Relaxed structures: amorphous Zr37Al34Ta29 oxide

A learned potential made each cell by melting and quenching, and DFT then relaxed it at 0 K.

A cell of the glass, with its volume free (Al12O69Ta10Zr13), relaxed in r2SCAN+rVV10:
104
Lattice="10.7181 0 0 0 10.7181 0 0 0 10.7181" pbc="T T T"
O 9.661 10.491 0.038
Ta 7.812 2.564 0.083
O 3.104 3.589 0.136
Al 7.886 9.817 0.052
O 5.532 3.116 0.496
O 1.324 5.527 0.537
O 4.438 10.711 0.801
O 8.226 8.454 1.072
Al 3.615 9.176 1.117
O 1.305 1.818 1.3
O 4.161 5.743 1.282
Zr 0.365 0.026 1.389
O 9.676 6.542 1.626
O 8.046 3.622 1.656
Ta 4.249 3.81 1.728
O 10.691 3.904 1.748
O 2.045 9.483 1.833
Al 0.373 5.623 2.09
O 7.297 6.456 2.548
O 4.704 8.781 2.491
O 10.351 9.072 2.498
O 9.891 1.242 2.567
O 7.033 0.562 2.691
O 4.364 2.093 2.744
Al 8.825 7.891 2.663
Zr 5.177 0.182 2.783
O 5.572 4.593 2.988
O 1.386 6.743 3.044
Zr 5.228 6.837 2.969
O 2.667 3.789 3.143
Ta 7.48 4.616 3.135
Al 1.207 8.464 3.065
Zr 0.54 2.748 3.314
O 3.605 6.226 3.868
Zr 8.48 1.146 4.015
O 0.269 4.84 3.955
O 7.776 8.933 4.011
O 1.802 1.167 4.095
O 7.236 2.859 4.226
O 9.714 7.506 4.455
Ta 3.52 2.349 4.591
O 8.489 5.105 4.574
O 1.811 9.104 4.569
O 4.458 0.537 4.68
Ta 2.152 5.432 4.659
O 10.316 10.52 4.748
O 9.896 2.453 4.847
O 5.888 6.968 4.791
Al 9.965 5.851 5.173
O 4.815 3.461 5.255
Al 6.591 8.418 5.316
O 2.049 3.521 5.428
Ta 9.262 9.079 5.514
Ta 1.432 10.628 5.57
O 8.091 0.128 5.763
Al 6.545 3.187 5.857
O 0.877 6.253 5.935
O 3.236 5.628 6.279
O 5.508 9.31 6.338
O 3.02 1.467 6.411
O 6.054 1.681 6.612
O 7.852 8.32 6.633
Al 9.875 2.332 6.675
O 0.655 1.331 6.758
O 6.395 4.729 6.842
O 8.17 2.892 6.851
O 9.359 5.893 6.888
O 10.607 9.225 6.887
Zr 4.68 0.271 7.045
O 2.547 9.778 7.039
Al 7.582 1.025 7.291
O 0.102 3.721 7.307
Ta 4.659 5.319 7.391
Ta 1.876 2.852 7.568
O 3.744 3.481 7.846
O 5.064 7.079 7.858
O 9.23 0.921 7.994
Zr 0.441 5.969 8.021
Zr 8.136 4.888 8.124
O 6.574 10.641 8.262
Zr 6.47 8.493 8.368
O 2.316 7.022 8.451
Ta 2.662 8.869 8.743
O 4.383 9.669 8.782
Zr 10.17 10.019 8.778
O 1.71 4.598 8.911
O 4.689 1.464 9.124
O 7.476 6.573 9.096
O 1.525 2.016 9.168
O 10.596 7.636 9.193
O 8.469 8.988 9.218
O 7.221 3.447 9.311
O 4.661 5.016 9.356
O 9.697 5.2 9.472
Al 4.458 3.14 9.592
O 1.376 9.905 9.616
Al 5.455 0.099 9.969
Zr 3.003 5.929 10.282
O 6.233 9.17 10.308
O 9.6 2.536 10.411
Zr 9.067 7.086 10.356
O 3.305 8.034 10.543
O 7.134 0.771 10.709
Zr 0.832 3.383 10.665

A cell of the glass, with its volume free (Al12O69Ta10Zr13), relaxed in r2SCAN+rVV10:
104
Lattice="10.8484 0 0 0 10.8484 0 0 0 10.8484" pbc="T T T"
O 7.897 4.991 0.048
Ta 3.849 10.501 0.035
Ta 9.987 1.581 0.133
Zr 7.099 9.414 0.232
O 8.184 0.501 0.278
O 10.667 3.437 0.466
O 2.171 9.161 0.527
O 0.138 0.147 0.91
O 6.645 2.602 0.893
Al 8.512 6.407 0.903
O 8.575 8.179 1.003
O 5.066 8.873 1.036
Zr 6.003 4.58 1.124
O 4.129 3.794 1.277
O 1.777 5.647 1.434
O 10.012 5.694 1.494
O 4.441 6.406 1.65
O 3.394 0.138 1.832
O 9.277 2.101 1.963
O 7.1 6.185 1.977
Zr 1.279 10.014 2.229
O 7.393 10.058 2.247
Zr 7.454 1.232 2.323
Al 0.477 6.536 2.333
O 1.522 3.104 2.37
O 0.192 8.24 2.419
Zr 10.433 3.754 2.527
Ta 2.881 4.318 2.546
Zr 4.701 8.044 2.89
Zr 9.028 8.917 3.039
O 5.674 1.573 3.321
O 5.999 4.441 3.332
O 2.787 8.526 3.292
O 10.328 10.469 3.449
O 1.853 0.694 3.648
O 0.493 5.334 3.631
O 8.661 4.218 3.683
Ta 3.84 0.814 3.758
O 3.68 2.848 3.84
O 8.876 7.057 3.774
Ta 7.425 5.865 3.97
O 4.977 9.927 3.954
O 3.019 5.383 4.145
O 6.097 7.416 4.231
O 8.157 1.457 4.317
O 10.623 2.523 4.343
Al 5.394 3.098 4.257
Al 0.284 0.818 4.532
O 7.933 9.462 4.722
Al 8.982 2.925 4.856
Al 2.511 8.529 5.033
Ta 1.429 5.584 5.399
O 1.256 7.375 5.351
O 1.441 9.877 5.365
Al 8.407 0.136 5.476
O 3.887 0.851 5.576
O 7.317 5.319 5.713
Zr 6.01 9.187 5.689
O 5.996 2.809 5.88
O 4.002 8.277 5.9
O 10.129 0.379 6.022
O 10.638 5.144 6.164
O 6.92 0.129 6.402
O 8.73 3.19 6.573
O 9.701 8.759 6.58
Al 6.978 3.973 6.838
O 2.533 5.324 6.927
Ta 0.495 9.814 6.987
Zr 5.25 1.215 7.193
O 0.836 2.847 7.153
O 7.014 7.853 7.239
Al 10.273 3.871 7.258
O 5.496 4.945 7.437
O 4.919 10.005 7.425
O 1.545 0.343 7.698
O 1.981 8.566 7.696
Al 3.838 8.605 7.711
O 3.673 2.67 7.794
Ta 8.779 8.491 8.223
O 7.602 4.708 8.333
O 4.608 7.047 8.298
Zr 3.709 4.829 8.389
Ta 1.912 2.077 8.465
Ta 6.523 6.383 8.491
O 6.222 1.995 8.687
O 10.265 4.502 8.918
O 10.583 9.244 8.856
O 8.53 6.868 9.041
O 7.833 9.754 9.165
O 2.166 3.82 9.502
O 0.365 1.665 9.583
Al 8.678 4.18 9.588
O 3.711 8.993 9.56
Zr 1.412 8.274 9.7
O 8.574 2.455 9.805
O 2.592 6.414 9.768
O 3.044 0.916 9.867
O 5.254 5.324 10.053
O 6.37 7.604 10.099
Al 6.972 1.624 10.213
O 0.121 6.938 10.233
Zr 0.85 5.087 10.416
Zr 4.387 7.196 10.597
O 5.696 0.215 10.693

A cell of the glass, with its volume free (Al12O67Ta10Zr12), relaxed in r2SCAN+rVV10:
101
Lattice="10.7109 0 0 0 10.7109 0 0 0 10.7109" pbc="T T T"
Al 3.937 3.385 0.088
O 0.386 1.024 0.25
O 8.748 1.806 0.477
O 3.306 4.97 0.522
Ta 4.105 9.134 0.512
O 7.988 9.06 0.54
O 9.057 6.478 0.983
O 6.519 2.611 1.188
O 4.465 7.347 1.373
Zr 10.327 8.18 1.393
Ta 1.314 5.033 1.466
O 1.34 7.082 1.512
O 5.16 10.433 1.502
O 3.897 2.454 1.63
O 1.373 3.173 1.72
O 9.775 10.206 1.681
Al 0.111 0.914 2.028
Al 8.307 2.258 2.152
O 2.978 9.133 2.263
Zr 5.428 1.382 2.513
O 10.459 5.133 2.561
O 6.768 6.217 2.643
O 7.385 0.815 2.695
Zr 7.688 9.548 2.664
O 1.698 0.826 2.768
Al 2.521 2.412 2.757
Ta 8.566 5.717 2.751
Al 5.359 7.181 2.86
O 8.846 7.822 2.949
O 7.951 3.837 2.954
O 9.76 1.767 3.092
O 2.456 5.467 3.226
O 0.41 8.704 3.24
Zr 2.092 7.513 3.473
O 6.029 8.718 3.498
Al 2.766 10.346 3.471
O 4.026 0.752 3.941
O 5.361 4.419 3.911
O 4.171 7.106 4.22
O 8.91 10.083 4.269
O 2.649 3.066 4.376
Al 6.906 3.585 4.421
O 6.005 2.063 4.527
O 8.906 5.919 4.649
Zr 3.779 4.951 4.823
Al 9.365 1.049 4.866
Zr 9.715 8.219 4.856
O 2.388 9.364 4.861
O 0.729 6.936 4.99
O 8.535 2.607 5.205
O 0.414 1.042 5.418
O 7.556 7.922 5.456
Al 1.608 2.344 5.645
Zr 5.476 8.309 5.67
Ta 4.764 1.474 5.898
O 5.713 10.376 5.872
O 7.059 4.379 6.01
O 5.674 6.301 6.216
O 2.876 1.2 6.321
O 4.556 3.451 6.419
O 0.995 3.7 6.45
Ta 7.781 6.22 6.357
O 8.33 0.546 6.534
Zr 0.445 5.555 6.49
O 2.712 5.909 6.486
O 10.451 9.361 6.508
Zr 1.558 10.217 6.513
Al 8.378 3.355 6.751
O 9.508 7.2 6.809
O 3.864 8.365 7.003
O 9.315 4.779 7.071
O 5.544 1.257 7.612
Ta 7.023 10.609 7.596
O 6.527 8.729 7.687
Zr 5.623 4.565 7.838
Ta 2.874 7.158 8.007
O 7.322 3.136 8.143
O 1.603 8.853 8.06
O 0.981 0.76 8.169
O 7.175 6.005 8.16
O 0.91 6.605 8.204
Ta 10.369 8.321 8.3
O 8.76 9.536 8.582
O 4.153 5.743 8.694
O 9.226 7.038 9.306
O 7.428 0.815 9.368
Zr 7.098 7.748 9.565
O 2.788 2.591 9.737
Ta 1.813 1.04 9.764
O 5.405 3.502 9.758
O 3.26 7.667 9.92
Ta 7.274 2.735 10.099
O 5.568 9.036 10.094
Al 9.476 5.551 10.227
O 10.673 9.057 10.167
O 8.347 4.23 10.303
O 2.972 10.401 10.289
O 6.078 6.384 10.412
Zr 9.109 10.574 10.385
O 0.399 5.043 10.537
Al 4.307 6.294 10.544

A cell of the glass, with its volume free (Al11O65Ta9Zr13), relaxed in r2SCAN+rVV10:
98
Lattice="10.8326 0 0 0 10.8326 0 0 0 10.8326" pbc="T T T"
O 3.102 3.331 0.331
O 10.82 3.973 0.287
Al 0.349 0.47 0.396
Ta 5.229 3.752 0.437
Zr 10.727 6.268 0.448
O 2.799 8.465 0.385
O 4.966 1.795 0.479
Ta 9.015 3.367 0.646
O 7.043 3.525 0.932
O 1.774 5.648 0.883
O 6.463 10.396 0.879
Al 6.463 8.618 1.068
O 9.04 5.306 1.247
Zr 3.096 1.41 1.538
O 4.54 5.086 1.532
O 1.049 1.735 1.681
O 10.682 10.382 1.863
Al 3.56 8.686 1.958
Al 2.965 5.639 2.153
O 5.218 8.098 2.162
O 3.66 10.461 2.235
O 10.1 7.383 2.266
O 9.121 2.68 2.433
O 7.672 8.822 2.361
Al 6.905 10.762 2.55
Al 9.032 6.053 2.882
O 2.846 7.292 2.885
O 8.536 0.335 3.039
O 6.267 1.525 3.075
Zr 9.545 9.21 3.111
Zr 10.581 1.309 3.2
O 3.37 2.232 3.412
O 7.407 6.253 3.517
Al 7.832 2.108 3.639
O 2.519 4.951 3.751
O 6.044 10.052 3.928
O 9.977 5.253 4.073
Zr 6.344 8.077 4.064
O 0.641 2.798 4.344
Al 2.332 3.297 4.403
O 7.55 3.686 4.383
O 4.937 5.609 4.356
Zr 4.663 0.665 4.473
O 10.582 10.499 4.505
Ta 3.222 6.714 4.812
O 8.567 8.447 4.82
O 2.871 10.685 4.771
O 9.198 1.846 4.874
O 4.432 8.096 4.918
Ta 6.592 5.174 5.066
Zr 9.758 3.883 5.408
O 5.426 2.211 5.646
O 1.841 7.687 5.775
O 6.652 7.023 5.854
O 2.62 2.985 6.175
Zr 1.888 9.832 6.172
Ta 9.855 0.422 6.292
O 8.333 5.164 6.336
O 5.212 10.624 6.344
O 3.127 5.622 6.416
O 0.94 0.907 6.496
Zr 8.567 7.365 6.587
O 0.493 4.424 6.699
O 10.651 9.415 6.67
O 7.989 0.414 6.787
O 5.708 4.682 6.803
Al 1.008 2.614 7.11
Ta 6.026 1.214 7.177
O 9.976 2.319 7.2
Zr 3.971 3.839 7.422
O 10.381 7.045 7.371
O 7.421 2.708 7.455
Zr 1.377 6.192 7.538
O 2.705 10.167 7.895
O 4.653 2.107 8.196
O 8.498 8.737 8.162
Zr 7.191 4.524 8.263
O 9.954 0.054 8.384
O 7.84 6.349 8.439
Ta 10.496 8.927 8.614
O 1.477 8.113 8.657
Zr 8.701 1.6 8.769
O 2.86 4.93 8.786
O 1.378 2.724 8.855
O 6.828 0.818 9.176
O 0.575 5.629 9.417
O 5.538 4.372 9.541
Al 8.058 7.658 9.513
O 8.5 3.574 9.597
Ta 2.599 9.693 9.771
O 4.415 10.17 9.899
Ta 1.695 4.075 10.097
O 9.737 7.7 10.122
O 0.463 9.847 10.117
Al 5.652 0.417 10.413
O 6.756 7.728 10.537
O 2.149 0.51 10.713
O 9.677 1.553 10.755

A cell of the glass, with its volume free (Al11O68Ta11Zr12), relaxed in r2SCAN+rVV10:
102
Lattice="10.934 0 0 0 10.934 0 0 0 10.934" pbc="T T T"
O 5.063 5.19 0.12
O 2.762 6.401 0.105
O 0.392 9.842 0.1
O 6.771 3.227 0.181
Zr 6.723 6.427 0.21
O 1.047 3.667 0.335
O 9.477 2.765 0.352
Ta 6.561 9.871 0.527
Zr 3.003 4.451 0.593
O 5.192 0.317 0.656
Al 0.987 0.484 0.659
O 2.735 0.775 0.678
O 7.857 8.383 0.886
O 7.839 0.241 1.114
Ta 7.849 2.134 1.189
Zr 1.307 7.066 1.543
O 10.275 7.771 1.926
O 0.333 1.457 1.971
Zr 10.728 3.335 2.01
O 5.656 8.975 1.988
Zr 4.114 1.595 2.118
O 7.201 6.236 2.138
O 2.529 8.515 2.094
O 3.975 3.771 2.246
O 1.556 5.149 2.315
O 6.202 1.935 2.568
O 4.417 6.532 2.743
O 8.653 2.785 2.761
O 9.727 5.39 2.932
Ta 8.642 7.179 2.854
Ta 4.182 8.391 2.982
O 4.053 10.651 3.261
Al 4.687 4.921 3.408
O 8.286 8.879 3.551
O 2.913 1.954 3.72
O 6.232 4.346 3.941
O 0.093 3.271 4.046
Ta 6.876 2.61 4.298
Zr 1.542 4.948 4.463
O 1.642 9.946 4.468
Al 9.276 4.896 4.576
O 1.907 6.826 4.64
Ta 2.931 0.333 4.697
O 8 0.944 4.678
O 8.365 6.474 4.743
O 3.641 4.736 4.835
O 4.259 8.315 4.84
Al 8.414 10.154 4.76
O 10.131 10.677 4.795
Zr 9.991 1.809 5.109
O 8.468 3.446 5.193
O 5.503 2.051 5.387
O 10.66 5.339 5.595
O 1.216 1.103 5.781
Al 3.035 7.507 5.829
O 10.477 8.39 6.011
O 7.688 9.158 6.063
Ta 0.568 9.96 6.141
O 3.778 10.863 6.325
O 1.714 4.13 6.385
Zr 8.818 7.481 6.489
O 2.127 8.737 6.669
O 10.52 2.765 6.759
Zr 3.802 4.389 6.885
Al 1.453 2.373 7.065
O 3.682 6.432 7.121
O 6.554 0.138 7.213
O 3.218 2.398 7.201
O 9.982 0.017 7.28
Zr 5.013 1.384 7.367
Ta 10.918 4.666 7.487
O 9.15 5.709 7.501
O 5.539 3.583 7.612
O 4.732 8.7 7.806
Ta 6.501 9.305 7.814
Al 3.071 9.717 7.932
O 1.366 10.532 7.98
O 7.592 7.755 8.118
O 0.992 6.083 8.156
O 1.083 3.26 8.589
O 3.816 0.11 8.848
O 10.574 8.565 8.785
Ta 10.559 10.583 9.037
O 3.79 4.741 9.055
Al 8.585 5.372 9.119
Al 1.016 7.531 9.1
O 9.835 4.147 9.161
O 2.585 8.321 9.176
O 5.545 1.802 9.329
O 6.88 5.099 9.346
Zr 3.995 6.902 9.331
Ta 5.478 3.723 9.632
O 6.484 9.956 9.606
O 8.971 10.1 9.901
O 0.229 1.217 10.046
Al 10.927 2.999 9.988
Al 4.107 0.983 10.304
O 8.707 6.511 10.425
O 5.454 7.777 10.414
O 0.4 7.078 10.687
O 3.987 2.755 10.838
Zr 9.708 8.395 10.853

A cell of the glass, with its volume free (Al12O69Ta10Zr13), relaxed in r2SCAN+rVV10:
104
Lattice="10.7967 0 0 0 10.7967 0 0 0 10.7967" pbc="T T T"
O 8.595 7.308 0.145
Zr 6.417 6.864 0.184
O 2.726 5.428 0.415
O 4.603 7.659 0.435
O 5.061 10.444 0.407
O 9.122 4.404 0.497
Zr 4.627 1.663 0.693
Zr 1.147 1.346 0.759
O 6.747 2.647 0.821
O 10.211 0.133 1.042
Zr 9.854 6.327 1.274
Zr 2.77 7.307 1.301
O 1.028 3.45 1.528
O 6.856 5.388 1.548
O 0.712 7.533 1.629
Al 5.132 9.172 1.667
Ta 7.724 3.769 1.947
O 2.932 1.023 1.95
Zr 2.875 4.225 2.005
O 6.494 8.078 2.043
O 9.185 2.388 2.442
O 4.523 3 2.393
O 7.766 10.577 2.49
O 3.762 8.542 2.646
Ta 9.477 0.494 2.684
O 9.372 4.868 2.832
O 1.504 9.704 2.779
O 3.007 6.03 2.898
O 0.631 1.386 3.036
O 5.295 10.555 3.002
O 9.573 7.373 3.166
Al 0.263 8.428 3.177
Zr 0.031 3.514 3.544
Al 6.698 7.428 3.604
Ta 2.289 0.306 3.654
O 6.959 3.38 3.671
O 2.053 3.778 3.902
O 10.147 9.87 3.939
Al 5.009 2.696 4.098
O 7.45 5.969 4.172
Ta 6.7 10.611 4.19
Al 9.207 6.016 4.29
O 5.178 6.855 4.353
O 1.278 7.724 4.47
Zr 3.366 7.754 4.514
O 8.538 0.774 4.71
O 3.512 1.725 4.663
O 0.055 5.295 4.731
O 7.287 8.741 4.661
O 6.146 1.565 4.94
O 4.724 4.248 4.994
O 3.158 9.849 4.987
O 9.598 3.035 5.133
Al 6.075 5.497 5.245
Al 2.955 4.385 5.281
O 1.177 0.73 5.375
Ta 7.834 2.628 5.525
O 2.664 6.019 5.775
O 5.655 9.989 5.776
Ta 10.117 10.446 5.91
Al 2.444 1.757 6.123
O 9.199 6.616 6.054
Zr 0.44 6.802 6.101
O 7.238 4.389 6.247
O 0.013 8.856 6.396
O 2.418 3.421 6.649
O 6.416 6.82 6.563
O 3.879 7.987 6.685
O 8.378 9.893 6.684
Ta 6.892 8.732 6.772
Zr 3.913 10.068 6.975
O 7.882 1.798 7.162
O 10.454 0.727 7.434
Al 3.102 6.604 7.403
O 3.346 1.192 7.521
Zr 7.995 5.841 7.644
O 5.26 3.367 7.938
O 1.37 6.758 7.922
O 2.174 9.613 7.906
O 5.686 9.632 8.133
O 9.69 4.878 8.178
O 7.965 7.835 8.234
O 3.442 5.405 8.601
Zr 3.285 3.232 8.696
Zr 9.056 1.195 8.765
O 1.383 4.029 9.207
O 8.314 3.025 9.317
Ta 6.32 3.31 9.439
O 6.816 5.33 9.368
O 10.199 8.989 9.396
Ta 1.247 9.082 9.398
O 5.854 1.358 9.614
Al 1.859 5.787 9.604
O 8.036 10.526 9.579
Ta 10.25 4.036 9.766
Al 8.482 8.716 9.758
Al 6.198 10.349 9.768
O 10.6 2.088 9.988
O 2.173 7.594 10.084
O 6.74 8.706 10.289
O 2.868 2.026 10.415
O 4.707 3.608 10.442
O 0.196 5.768 10.418
O 1.686 10.377 10.607
